Relaxed structures from a DFT study of interstitial H in amorphous In-W oxide (In:W = 14:1)

They can include metastable forms and reference structures, such as a clean host or a free molecule. Learned potentials proposed many of the starting structures, and made any amorphous part.

A periodic cell (HIn56O96W4, charge +1), relaxed in HSE06:
157
Lattice="12.7245 0 0 0 12.7245 0 0 0 12.7245" pbc="T T T"
O 1.037 2.709 0.106
O 4.305 6.589 0.087
O 7.938 0.138 0.239
O 4.063 3.829 0.321
O 11.009 3.747 0.408
In 5.719 12.653 0.396
In 2.227 0.999 0.467
In 10.322 1.832 0.471
In 8.797 4.56 0.527
O 6.753 4.984 0.531
In 2.005 6.37 0.457
O 12.65 5.807 0.699
W 6.174 6.943 0.789
O 1.167 10.495 0.757
O 3.752 12.399 0.898
O 11.42 8.37 1.171
In 12.267 11.863 1.18
O 5.681 8.579 1.405
O 8.724 2.416 1.697
In 0.191 3.881 1.67
O 8.36 10.43 1.807
In 10.926 6.466 1.944
O 7.622 7.004 1.856
O 11.105 0.711 1.955
O 2.169 4.895 1.98
O 1.288 0.071 2.131
W 3.902 3.763 2.111
O 1.67 7.55 2.145
In 0.432 9.099 2.101
In 8.248 0.323 2.31
O 2.747 2.393 2.252
O 5.088 5.691 2.349
O 6.226 12.274 2.421
O 5.282 2.743 2.598
O 9.343 5.035 2.558
In 2.97 11.454 2.61
In 6.437 10.043 2.771
O 11.806 10.553 2.892
O 12.22 5.356 3.282
In 9.741 9.962 3.367
O 4.482 10.238 3.415
O 12.69 2.687 3.476
O 10.036 7.728 3.537
In 8.494 3.295 3.629
In 1.376 6.268 3.737
In 1.589 1.401 3.811
In 8.272 6.528 3.76
O 1.781 10.081 3.794
O 3.695 4.546 3.886
O 9.473 12.223 3.865
In 11.134 0.903 4.011
In 5.436 0.971 3.97
O 7.498 1.435 3.969
O 3.414 0.299 4.09
W 4.846 6.271 4.116
O 3.423 7.319 4.205
O 6.217 7.386 4.194
O 7.783 10.009 4.419
O 0.188 0.069 4.795
O 10.229 2.701 4.755
O 7.611 4.783 4.766
In 0.078 10.574 4.833
In 12.049 4.101 5.015
O 0.213 7.775 4.999
In 3.542 9.486 5.056
O 10.801 9.762 5.291
In 7.99 12.245 5.404
In 10.825 7.513 5.526
O 1.357 5.146 5.573
O 2.042 2.243 5.747
O 4.862 2.168 5.699
O 4.995 5.495 5.738
O 5.946 12.334 5.678
In 3.516 3.798 5.771
O 8.499 7.218 5.814
O 10.919 5.424 6.175
O 10.765 0.269 6.339
In 3.338 0.644 6.338
In 7.578 9.011 6.338
O 3.23 11.202 6.374
O 5.505 9.324 6.471
O 8.11 1.182 6.657
In 7.344 5.605 6.706
O 2.835 8.344 6.661
In 9.895 2.142 6.753
In 1.093 7.161 6.774
In 0.043 0.563 6.933
O 12.191 2.728 6.892
O 0.107 10.922 6.917
In 10.58 10.998 6.934
O 8.474 10.871 6.994
In 6.311 1.858 7.242
In 5.226 11.267 7.349
O 11.207 7.737 7.593
In 1.137 3.747 7.735
O 6.502 3.92 7.694
O 3.186 4.079 7.763
O 1.848 0.348 7.851
O 4.729 0.648 8.022
O 5.926 6.639 7.959
In 4.487 8.174 7.999
In 1.986 10.507 8.004
O 0.531 5.718 8.214
In 10.826 5.786 8.291
O 8.021 8.534 8.425
O 8.676 5.677 8.549
O 9.612 2.794 8.618
O 1.087 8.531 8.617
In 4.79 4.966 8.804
O 3.967 10.125 8.769
O 10.572 10.563 8.925
O 6.385 10.963 9.139
O 11.986 0.47 9.185
In 11.847 8.927 9.163
In 8.436 10.328 9.282
O 6.845 1.88 9.422
In 7.945 3.85 9.387
O 3.473 6.718 9.364
O 0.864 2.725 9.597
In 11.361 2.444 9.712
In 7.215 7.128 9.707
In 1.329 0.528 9.886
O 11.232 4.49 9.902
In 1.3 6.761 9.887
O 1.475 11.197 9.909
In 4.763 1.431 10.032
O 5.566 8.577 10.038
O 6.408 5.19 10.24
O 4.286 3.508 10.316
O 11.774 7.145 10.445
W 5.139 10.547 10.525
O 8.797 11.979 10.5
O 4.408 12.137 10.518
In 11.021 11.908 10.644
In 8.046 1.172 11.024
O 2.816 1.369 11.127
O 12.076 9.829 11.061
O 10.311 1.376 11.216
In 2.263 3.405 11.159
In 4.03 7.709 11.161
O 9.031 9.262 11.212
O 1.508 5.268 11.332
O 8.156 3.32 11.496
O 3.719 9.792 11.471
In 1.47 9.95 11.525
O 1.897 7.882 11.617
In 11.666 5.307 11.698
In 5.901 3.782 11.83
O 5.858 1.581 11.886
O 6.866 7.338 11.948
O 6.295 10.841 11.928
O 0.327 0.267 12.005
In 10.715 8.339 11.975
H 0.128 1.213 12.153
In 8.61 10.862 12.492
O 9.977 6.277 12.64
O 10.632 11.533 12.66

A periodic cell (HIn56O96W4, charge +1), relaxed in r2SCAN:
157
Lattice="12.7245 0 0 0 12.7245 0 0 0 12.7245" pbc="T T T"
O 10.528 11.791 0.041
O 1.08 2.768 0.09
O 4.285 6.6 0.052
O 7.853 0.158 0.195
In 2.035 0.914 0.323
O 3.998 3.837 0.284
In 8.673 4.66 0.398
In 5.649 12.696 0.356
In 10.363 1.548 0.476
O 6.647 4.959 0.522
In 2.03 6.398 0.453
O 11.072 3.566 0.739
O 12.672 5.747 0.735
W 6.149 6.949 0.766
O 3.686 12.422 0.815
O 1.288 10.438 0.876
O 11.423 8.36 1.141
In 12.338 11.841 1.155
O 5.697 8.592 1.384
H 10.574 3.826 1.549
O 8.798 2.262 1.716
In 0.372 3.83 1.751
O 7.658 6.948 1.787
O 8.341 10.486 1.792
In 10.966 6.459 1.939
O 11.371 0.765 2.026
O 2.225 4.957 2.016
O 1.314 0.079 2.145
W 3.937 3.753 2.091
O 1.702 7.557 2.15
In 0.418 9.067 2.163
In 8.193 0.25 2.292
O 2.741 2.445 2.301
O 5.088 5.738 2.322
O 9.384 4.933 2.422
O 6.16 12.267 2.391
O 5.342 2.721 2.523
In 2.934 11.419 2.517
In 6.417 10.06 2.767
O 11.798 10.543 2.885
O 12.229 5.369 3.304
In 9.738 9.979 3.346
O 4.453 10.226 3.359
O 10.033 7.705 3.495
O 0.042 2.724 3.56
In 8.481 3.228 3.586
In 8.284 6.509 3.707
In 1.609 1.373 3.834
In 1.403 6.286 3.754
O 1.776 10.069 3.801
O 9.492 12.212 3.83
In 5.409 0.958 3.949
O 3.79 4.545 3.887
In 11.153 0.879 4.05
O 7.481 1.385 3.986
O 3.41 0.278 4.099
W 4.875 6.295 4.109
O 6.264 7.414 4.143
O 3.44 7.339 4.223
O 7.784 10.018 4.4
O 10.233 2.715 4.729
O 7.632 4.772 4.699
O 0.229 0.041 4.834
In 0.073 10.539 4.848
In 12.046 4.115 5.041
O 0.197 7.826 4.951
In 3.533 9.508 5.03
O 10.76 9.751 5.283
In 8.011 12.277 5.39
In 10.802 7.52 5.518
O 1.377 5.192 5.6
O 4.876 2.184 5.677
O 5.956 12.331 5.655
O 2.04 2.287 5.803
In 3.545 3.823 5.769
O 5.049 5.538 5.751
O 8.519 7.22 5.781
O 10.908 5.441 6.201
O 10.757 0.271 6.301
In 3.331 0.658 6.349
In 7.585 9.023 6.315
O 5.501 9.322 6.424
O 3.249 11.218 6.351
O 8.138 1.192 6.673
In 9.918 2.178 6.745
In 7.37 5.621 6.671
O 2.786 8.404 6.663
In 1.012 7.193 6.781
O 12.165 2.725 6.896
O 0.087 10.882 6.935
In 10.577 10.998 6.938
In 0.042 0.544 6.965
O 8.467 10.895 6.99
In 6.328 1.879 7.22
In 5.251 11.276 7.327
O 11.322 7.779 7.566
In 1.167 3.723 7.696
O 6.539 3.95 7.659
O 3.215 4.113 7.759
O 1.862 0.341 7.878
O 5.963 6.678 7.941
In 2.019 10.467 7.947
O 4.747 0.655 8.001
In 4.49 8.183 7.964
O 0.498 5.688 8.232
In 10.87 5.84 8.344
O 8.063 8.563 8.394
O 9.628 2.825 8.616
O 8.706 5.734 8.553
O 1.11 8.513 8.623
In 4.82 4.999 8.773
O 3.999 10.133 8.753
O 10.595 10.602 8.948
O 11.971 0.48 9.143
O 6.409 11.003 9.129
In 11.905 9.013 9.182
O 3.489 6.737 9.345
In 8.457 10.368 9.264
O 6.844 1.928 9.401
In 7.975 3.889 9.374
O 0.854 2.752 9.576
In 11.398 2.468 9.693
In 7.247 7.162 9.691
O 1.406 11.097 9.815
In 1.284 0.458 9.932
In 1.342 6.783 9.856
In 4.729 1.45 9.988
O 11.137 4.498 9.995
O 5.589 8.595 10.034
O 6.42 5.21 10.223
O 4.261 3.546 10.275
O 11.752 7.172 10.399
W 5.153 10.562 10.511
O 8.831 12.002 10.502
O 4.412 12.159 10.516
In 11.104 11.956 10.716
In 8.042 1.201 10.999
O 2.806 1.379 11.059
In 2.257 3.416 11.142
In 4.009 7.764 11.143
O 10.299 1.446 11.184
O 8.992 9.258 11.21
O 12.016 9.873 11.155
O 1.451 5.292 11.316
O 8.143 3.362 11.493
O 3.708 9.836 11.469
O 1.871 7.924 11.616
In 1.455 10.062 11.578
In 11.818 5.358 11.667
O 5.829 1.621 11.839
In 5.833 3.786 11.779
O 6.876 7.317 11.923
O 6.306 10.827 11.927
O 0.416 12.632 11.938
In 10.676 8.319 11.951
In 8.564 10.895 12.454
O 10.033 6.208 12.603

A periodic cell (HIn56O96W4, charge +1), relaxed in HSE06:
157
Lattice="12.7245 0 0 0 12.7245 0 0 0 12.7245" pbc="T T T"
O 10.548 11.815 0.019
O 1.116 2.744 0.109
O 4.281 6.658 0.066
O 7.826 0.151 0.192
In 2.054 0.887 0.308
O 4.004 3.833 0.294
In 8.614 4.794 0.356
In 2.004 6.41 0.45
In 5.654 12.688 0.351
In 10.396 1.552 0.49
O 6.593 4.975 0.497
O 11.106 3.557 0.711
O 12.661 5.738 0.727
W 6.131 6.963 0.764
O 1.252 10.42 0.844
O 3.702 12.413 0.819
In 12.357 11.836 1.138
O 11.433 8.344 1.164
O 5.756 8.602 1.41
H 10.554 3.862 1.465
In 0.371 3.823 1.737
O 8.871 2.142 1.79
O 7.64 6.88 1.788
O 8.368 10.549 1.814
In 10.971 6.446 1.948
O 11.424 0.749 2.014
O 2.216 4.96 1.99
O 1.351 0.059 2.141
W 3.929 3.764 2.093
O 1.674 7.547 2.159
In 0.426 9.077 2.163
In 8.191 0.198 2.311
O 2.752 2.46 2.32
O 5.056 5.744 2.318
O 9.391 4.892 2.35
O 6.151 12.265 2.393
In 2.973 11.442 2.546
O 5.328 2.757 2.554
In 6.426 10.079 2.79
O 11.799 10.539 2.882
O 12.228 5.358 3.299
In 9.745 9.981 3.378
O 4.458 10.215 3.375
O 0.058 2.731 3.545
O 10.03 7.676 3.517
In 8.515 3.201 3.574
In 1.39 6.271 3.745
In 8.281 6.5 3.713
In 1.615 1.369 3.817
O 1.778 10.085 3.81
O 3.748 4.566 3.883
O 9.5 12.211 3.875
In 11.15 0.891 4.019
In 5.419 0.966 3.968
O 7.476 1.373 3.992
O 3.429 0.278 4.102
W 4.852 6.29 4.098
O 6.251 7.376 4.126
O 3.436 7.341 4.255
O 7.796 9.979 4.391
O 10.252 2.694 4.738
O 7.722 4.749 4.701
O 0.207 0.068 4.82
In 0.076 10.593 4.83
In 12.075 4.104 5.037
O 0.199 7.776 4.995
In 3.528 9.52 5.044
O 10.795 9.745 5.288
In 8.02 12.304 5.422
In 10.816 7.509 5.538
O 1.39 5.186 5.581
O 4.878 2.175 5.693
In 3.536 3.803 5.749
O 5.089 5.494 5.703
O 5.974 12.322 5.673
O 2.064 2.267 5.753
O 8.483 7.211 5.788
O 10.928 5.427 6.184
O 10.769 0.273 6.341
In 7.589 9.022 6.326
In 3.329 0.664 6.362
O 5.51 9.329 6.435
O 3.24 11.228 6.376
O 8.138 1.221 6.686
In 9.932 2.171 6.748
In 7.339 5.601 6.651
O 2.799 8.419 6.68
In 1.083 7.143 6.764
O 12.201 2.738 6.883
O 0.108 10.918 6.91
In 10.593 10.996 6.932
In 0.046 0.558 6.954
O 8.488 10.885 6.974
In 6.325 1.882 7.233
In 5.245 11.277 7.334
O 11.171 7.749 7.618
In 1.161 3.724 7.741
O 6.515 3.943 7.665
O 3.199 4.127 7.729
O 1.845 0.44 7.88
O 5.926 6.66 7.924
In 2.009 10.414 7.942
O 4.755 0.663 8.009
In 4.503 8.193 7.972
O 0.511 5.699 8.221
In 10.82 5.785 8.3
O 8.025 8.574 8.418
O 8.665 5.713 8.54
O 9.655 2.893 8.587
O 1.051 8.494 8.584
In 4.791 4.996 8.773
O 4.002 10.129 8.751
O 10.589 10.587 8.93
O 6.405 10.978 9.124
O 11.961 0.493 9.183
In 11.852 8.963 9.177
O 3.468 6.748 9.339
In 8.459 10.369 9.273
O 6.86 1.932 9.42
In 7.952 3.882 9.369
O 0.826 2.77 9.605
In 11.376 2.479 9.718
In 7.207 7.142 9.66
O 1.444 11.105 9.791
In 1.276 0.456 9.927
In 1.317 6.788 9.861
In 4.726 1.448 9.995
O 11.164 4.523 9.978
O 5.572 8.576 10.038
O 6.39 5.212 10.21
O 4.245 3.538 10.27
O 11.795 7.197 10.466
W 5.153 10.557 10.507
O 8.833 12.013 10.496
O 4.443 12.155 10.514
In 11.085 11.944 10.696
In 8.04 1.216 11.028
O 2.8 1.375 11.039
In 3.983 7.768 11.13
O 12.019 9.891 11.118
O 10.263 1.482 11.202
In 2.244 3.409 11.158
O 9.038 9.297 11.245
O 1.468 5.298 11.318
O 3.706 9.839 11.447
O 8.122 3.406 11.503
O 1.867 7.934 11.607
In 1.443 10.074 11.552
In 11.8 5.372 11.666
O 5.82 1.622 11.841
In 5.817 3.781 11.766
O 6.875 7.319 11.939
O 6.302 10.809 11.911
O 0.457 12.615 11.936
In 10.711 8.354 11.978
In 8.58 10.92 12.462
O 10.039 6.241 12.597

A periodic cell (HIn56O96W4, charge +1), relaxed in r2SCAN:
157
Lattice="12.7245 0 0 0 12.7245 0 0 0 12.7245" pbc="T T T"
O 4.358 6.568 0.039
O 7.897 0.102 0.223
O 1.079 2.724 0.171
In 2.028 0.852 0.356
O 11.026 3.744 0.386
O 4.118 3.784 0.365
In 1.952 6.467 0.434
In 5.668 12.643 0.381
In 10.387 1.81 0.483
In 8.821 4.541 0.534
O 6.769 5.007 0.58
O 12.627 5.843 0.646
W 6.204 6.98 0.747
O 1.296 10.411 0.91
O 3.692 12.416 0.868
In 12.279 11.786 1.144
O 11.461 8.409 1.192
O 5.653 8.616 1.347
O 8.723 2.42 1.649
In 0.164 3.91 1.658
O 8.332 10.442 1.809
O 2.153 4.905 1.867
In 10.927 6.501 1.924
O 7.632 7.067 1.863
O 11.08 0.63 1.951
O 1.227 0.081 2.165
W 3.831 3.823 2.178
O 1.742 7.534 2.201
In 8.267 0.268 2.272
O 2.764 2.414 2.291
In 0.451 9.058 2.256
O 5.075 5.8 2.374
O 6.193 12.266 2.402
O 9.372 5.037 2.558
In 2.901 11.428 2.551
In 6.408 10.033 2.772
O 5.239 2.956 2.887
O 11.814 10.568 2.938
O 12.243 5.384 3.234
In 9.745 9.991 3.356
O 4.45 10.269 3.403
O 12.651 2.689 3.459
O 10.026 7.766 3.503
In 8.438 3.269 3.587
In 8.285 6.53 3.741
In 1.591 1.429 3.809
In 1.456 6.212 3.765
O 7.485 1.389 3.92
O 3.451 4.778 3.911
O 1.771 10.111 3.863
O 9.496 12.208 3.857
In 5.412 0.906 3.965
In 11.164 0.883 4.007
O 3.382 0.3 4.125
W 4.878 6.459 4.078
O 6.226 7.608 4.143
O 3.42 7.45 4.316
O 7.776 10.067 4.425
O 10.198 2.696 4.699
O 7.672 4.785 4.764
O 0.238 0.119 4.872
In 11.903 4.141 4.932
O 0.188 7.837 4.923
In 0.065 10.617 4.889
In 3.522 9.597 5.094
O 10.779 9.783 5.33
In 7.98 12.231 5.369
In 10.791 7.549 5.49
O 2.167 2.47 5.628
O 1.124 5.229 5.623
O 5.203 5.541 5.608
O 4.968 2.101 5.726
In 3.882 3.822 5.689
O 5.931 12.28 5.658
O 8.49 7.267 5.78
O 10.779 5.435 6.125
O 10.749 0.28 6.301
In 7.534 9.049 6.313
In 3.271 0.769 6.412
O 5.437 9.354 6.446
O 3.144 11.344 6.474
O 8.118 1.171 6.614
In 9.887 2.17 6.705
In 7.406 5.62 6.702
O 2.72 8.489 6.721
In 0.925 7.195 6.795
O 12.147 2.769 6.892
In 0 0.56 7.03
O 8.445 10.9 7.017
O 0.121 10.987 6.982
In 10.551 11.034 6.966
In 6.364 1.839 7.313
In 1.269 3.759 7.286
In 5.191 11.315 7.368
O 11.384 7.688 7.527
O 3.292 4.165 7.635
O 6.511 3.936 7.683
O 5.947 6.666 7.936
O 4.709 0.665 8.048
O 1.766 1.104 7.961
In 4.487 8.171 7.991
In 1.997 10.3 7.984
O 0.529 5.582 8.238
In 10.877 5.738 8.26
O 8.027 8.55 8.377
O 8.703 5.711 8.519
O 9.51 2.722 8.593
O 1.059 8.448 8.667
In 4.827 5.003 8.811
O 3.993 10.107 8.789
O 10.578 10.536 8.943
O 11.927 0.445 9.139
O 6.38 10.999 9.14
In 11.83 8.904 9.19
O 3.482 6.727 9.348
In 8.429 10.343 9.262
O 6.837 1.892 9.445
In 7.966 3.895 9.401
In 11.217 2.403 9.716
In 7.265 7.169 9.717
O 1.513 11.197 9.777
O 11.028 4.467 9.914
In 1.311 6.693 9.882
In 1.26 0.521 9.983
In 4.749 1.441 10.051
O 5.587 8.578 10.065
O 4.362 3.555 10.328
O 6.454 5.233 10.254
O 0.506 2.609 10.376
O 11.754 7.117 10.42
W 5.148 10.543 10.534
O 8.802 11.954 10.508
O 4.427 12.154 10.575
In 11.076 11.877 10.712
In 8.035 1.15 11.044
O 2.841 1.426 11.12
O 12.103 9.824 11.079
O 10.27 1.304 11.245
In 3.987 7.746 11.158
O 9.021 9.205 11.163
H 0.413 2.585 11.374
O 1.589 5.261 11.36
O 8.174 3.33 11.5
In 2.544 3.487 11.454
O 3.695 9.833 11.486
O 1.864 7.938 11.589
In 1.464 10.114 11.572
In 11.625 5.303 11.659
O 5.867 1.601 11.905
In 5.965 3.795 11.854
O 6.961 7.369 11.933
O 6.313 10.79 11.948
In 10.726 8.358 11.998
O 0.453 12.555 11.962
In 8.557 10.809 12.464
O 9.962 6.3 12.643
O 10.586 11.41 12.702

A periodic cell (HIn56O96W4, charge +1), relaxed in HSE06:
157
Lattice="12.7245 0 0 0 12.7245 0 0 0 12.7245" pbc="T T T"
O 4.406 6.607 0.039
O 7.893 0.111 0.236
O 1.105 2.72 0.171
In 2.038 0.844 0.351
O 11.007 3.729 0.378
O 4.127 3.774 0.375
In 1.914 6.466 0.429
In 5.665 12.639 0.378
In 10.373 1.799 0.486
In 8.8 4.535 0.555
O 6.762 5.009 0.557
O 12.618 5.803 0.6
W 6.224 6.99 0.731
O 1.262 10.416 0.882
O 3.7 12.424 0.881
In 12.295 11.809 1.133
O 11.472 8.379 1.195
O 5.717 8.625 1.349
In 0.172 3.902 1.637
O 8.736 2.404 1.675
O 8.343 10.465 1.825
O 11.143 0.667 1.944
O 2.157 4.921 1.86
In 10.923 6.487 1.925
O 7.621 7.015 1.88
O 1.259 0.08 2.172
W 3.828 3.836 2.179
O 1.691 7.528 2.193
In 0.449 9.082 2.237
In 8.232 0.28 2.289
O 2.754 2.448 2.317
O 5.052 5.79 2.371
O 6.181 12.272 2.404
O 9.372 5.023 2.565
In 2.927 11.461 2.584
In 6.413 10.045 2.785
O 5.214 2.967 2.896
O 11.807 10.573 2.925
O 12.242 5.38 3.203
In 9.742 9.999 3.37
O 4.451 10.265 3.415
O 12.663 2.707 3.453
O 10.022 7.762 3.514
In 8.455 3.265 3.607
In 1.592 1.442 3.814
In 1.434 6.219 3.763
In 8.289 6.523 3.753
O 7.467 1.408 3.921
O 3.438 4.776 3.918
O 1.765 10.128 3.86
O 9.486 12.239 3.856
In 5.415 0.905 3.99
In 11.162 0.902 3.988
O 3.388 0.313 4.134
W 4.86 6.444 4.067
O 6.203 7.577 4.136
O 3.412 7.439 4.317
O 7.78 10.064 4.43
O 10.21 2.686 4.716
O 7.716 4.78 4.785
O 0.215 0.147 4.861
In 11.903 4.147 4.906
O 0.184 7.801 4.948
In 0.063 10.67 4.864
In 3.512 9.589 5.094
O 10.801 9.792 5.321
In 7.993 12.225 5.389
In 10.798 7.555 5.491
O 2.178 2.451 5.646
O 1.095 5.213 5.595
O 5.213 5.512 5.574
O 4.966 2.091 5.74
In 3.887 3.805 5.678
O 5.953 12.274 5.67
O 8.47 7.27 5.787
O 10.793 5.44 6.1
O 10.755 0.266 6.331
In 7.536 9.048 6.33
In 3.273 0.758 6.43
O 5.447 9.348 6.458
O 3.161 11.334 6.473
O 8.121 1.18 6.608
In 9.901 2.145 6.715
In 7.383 5.613 6.699
O 2.716 8.495 6.724
In 0.924 7.208 6.804
O 12.173 2.766 6.896
In -0.001 0.567 7.034
O 8.468 10.881 7.013
O 0.133 10.998 6.954
In 10.57 11.017 6.97
In 1.263 3.805 7.247
In 6.369 1.835 7.313
In 5.192 11.305 7.369
O 11.34 7.672 7.546
O 3.282 4.182 7.609
O 6.493 3.927 7.684
O 5.92 6.657 7.925
O 4.727 0.663 8.046
O 1.77 1.008 7.962
In 4.478 8.175 7.991
In 1.993 10.308 7.984
O 0.551 5.614 8.222
In 10.841 5.713 8.215
O 8.016 8.546 8.408
O 8.683 5.685 8.5
O 9.538 2.766 8.577
O 1.035 8.45 8.661
In 4.806 4.998 8.809
O 3.991 10.101 8.782
O 10.575 10.515 8.937
O 6.378 10.968 9.136
O 11.919 0.448 9.162
In 11.813 8.879 9.206
O 3.479 6.74 9.341
In 8.431 10.336 9.281
O 6.851 1.884 9.442
In 7.944 3.881 9.387
In 11.215 2.409 9.733
In 7.222 7.154 9.7
O 1.512 11.187 9.78
O 11.084 4.485 9.878
In 1.305 6.69 9.887
In 1.256 0.51 9.99
In 4.755 1.431 10.049
O 5.571 8.57 10.077
O 6.441 5.23 10.236
O 4.375 3.537 10.322
O 0.499 2.596 10.388
O 11.764 7.135 10.475
W 5.141 10.537 10.528
O 8.799 11.96 10.507
O 4.428 12.139 10.543
In 11.057 11.874 10.698
In 8.027 1.153 11.052
O 2.844 1.422 11.108
O 12.091 9.837 11.073
O 10.243 1.329 11.247
In 3.968 7.74 11.155
O 9.055 9.251 11.207
O 1.722 5.288 11.349
H 0.428 2.572 11.381
O 8.155 3.337 11.494
In 2.563 3.475 11.466
O 3.696 9.828 11.471
O 1.86 7.943 11.59
In 1.452 10.107 11.56
In 11.54 5.307 11.658
In 5.963 3.793 11.844
O 5.87 1.586 11.895
O 7.001 7.37 11.937
O 6.299 10.813 11.932
In 10.738 8.374 12.016
O 0.48 12.569 11.968
In 8.576 10.84 12.486
O 9.938 6.293 12.669
O 10.597 11.471 12.695

A periodic cell (HIn56O96W4, charge -1), relaxed in r2SCAN:
157
Lattice="12.7245 0 0 0 12.7245 0 0 0 12.7245" pbc="T T T"
In 11.551 1.797 0.098
O 4.404 6.522 0.122
O 7.891 0.162 0.23
O 0.884 2.701 0.199
O 4.078 3.831 0.335
In 2.045 0.88 0.415
O 11.041 3.763 0.414
In 5.684 0.017 0.458
In 2.132 6.346 0.541
In 8.889 4.315 0.6
O 6.844 4.984 0.589
O 12.711 5.835 0.724
W 6.261 6.916 0.811
O 1.218 10.431 0.799
O 3.697 12.394 0.887
O 11.307 8.357 1.14
In 12.196 11.731 1.118
O 5.672 8.562 1.385
O 10.994 0.701 1.796
O 8.606 2.554 1.769
In 0.235 3.995 1.785
O 8.362 10.304 1.758
O 7.697 7.096 1.891
In 10.9 6.455 1.955
In 0.368 8.993 2.047
O 1.187 0.018 2.134
W 3.925 3.675 2.126
O 2.226 4.88 2.109
In 8.413 0.507 2.21
O 2.723 2.339 2.206
O 1.707 7.534 2.212
O 5.17 5.682 2.4
O 6.302 12.273 2.421
O 5.307 2.598 2.522
In 2.916 11.368 2.549
O 9.381 5.059 2.659
In 6.447 10.055 2.719
O 11.805 10.5 2.857
O 12.23 5.388 3.349
In 9.737 9.963 3.329
O 4.487 10.218 3.397
O 12.674 2.647 3.475
O 10.053 7.753 3.534
In 8.421 3.322 3.679
In 1.602 1.343 3.788
In 8.28 6.544 3.782
O 1.786 10.035 3.803
O 9.529 12.231 3.78
In 11.166 0.94 3.888
O 3.875 4.423 3.913
In 1.413 6.286 3.864
O 3.409 0.233 4.048
In 5.451 0.89 3.954
O 7.531 1.384 4.019
W 4.9 6.217 4.179
O 3.449 7.257 4.242
O 6.238 7.392 4.295
O 7.787 10.046 4.41
O 10.227 2.718 4.746
O 7.441 4.818 4.742
O 0.173 0.044 4.757
In 0.075 10.567 4.805
O 0.256 7.758 4.993
In 12.027 4.089 5.062
In 3.546 9.478 5.061
O 10.801 9.778 5.275
In 8.027 12.252 5.337
O 1.376 4.898 5.542
In 10.834 7.503 5.48
O 4.828 2.135 5.674
O 5.962 12.312 5.678
O 1.98 2.113 5.767
In 3.423 3.752 5.791
O 4.916 5.492 5.848
O 8.543 7.22 5.822
O 10.909 5.447 6.233
O 10.791 0.268 6.316
In 3.346 0.598 6.339
In 7.587 9.035 6.307
O 3.244 11.193 6.377
O 5.491 9.32 6.457
O 8.111 1.137 6.69
In 9.886 2.114 6.733
In 7.281 5.627 6.701
O 2.78 8.413 6.714
In 0.093 0.596 6.897
O 0.132 10.909 6.899
O 12.172 2.743 6.97
In 0.915 7.448 6.957
O 8.513 10.902 6.98
In 10.632 10.999 6.964
In 6.301 1.839 7.223
In 5.242 11.264 7.359
O 11.474 7.822 7.453
O 6.447 3.906 7.68
In 1.11 3.856 7.756
O 3.186 4.012 7.811
O 1.865 0.261 7.91
O 4.734 0.637 8.028
O 5.944 6.683 7.982
In 4.488 8.196 8.021
In 1.97 10.571 8.064
O 0.612 5.813 8.251
In 10.694 5.941 8.369
O 8.031 8.592 8.358
O 8.576 5.67 8.472
O 9.59 2.881 8.56
In 4.796 4.979 8.8
O 1.081 8.599 8.828
O 3.96 10.146 8.791
O 10.612 10.602 8.99
O 11.983 0.509 9.081
O 6.386 11.022 9.157
In 11.729 8.844 9.281
In 8.433 10.388 9.266
O 6.883 1.861 9.427
In 7.894 3.848 9.364
O 3.546 6.74 9.396
In 11.384 2.518 9.555
O 0.891 2.758 9.617
In 7.346 7.179 9.722
In 1.257 0.533 9.945
O 11.295 4.549 9.877
In 4.824 1.431 10.04
In 1.461 6.707 9.982
O 10.44 7.33 10.017
O 1.364 11.194 9.987
O 5.625 8.628 10.058
O 4.336 3.485 10.312
O 6.404 5.238 10.25
O 8.8 12.072 10.471
O 4.356 12.171 10.512
W 5.13 10.586 10.553
In 10.998 12.034 10.628
H 12.541 6.806 10.845
In 8.139 1.257 11.113
O 10.397 1.458 11.137
O 2.781 1.346 11.186
In 2.326 3.358 11.184
In 4.158 7.713 11.23
O 8.771 9.319 11.19
O 12.084 9.472 11.217
O 1.869 5.248 11.45
O 8.147 3.361 11.464
O 3.724 9.815 11.484
In 1.434 9.852 11.534
In 11.639 5.375 11.713
O 2.063 7.855 11.73
O 5.845 1.642 11.922
In 5.925 3.842 11.854
O 0.166 0.206 12.034
O 6.934 7.322 11.95
In 10.403 8.279 11.964
O 6.25 10.907 11.981
In 8.52 10.911 12.478
O 10.597 11.357 12.565
O 9.938 6.211 12.705
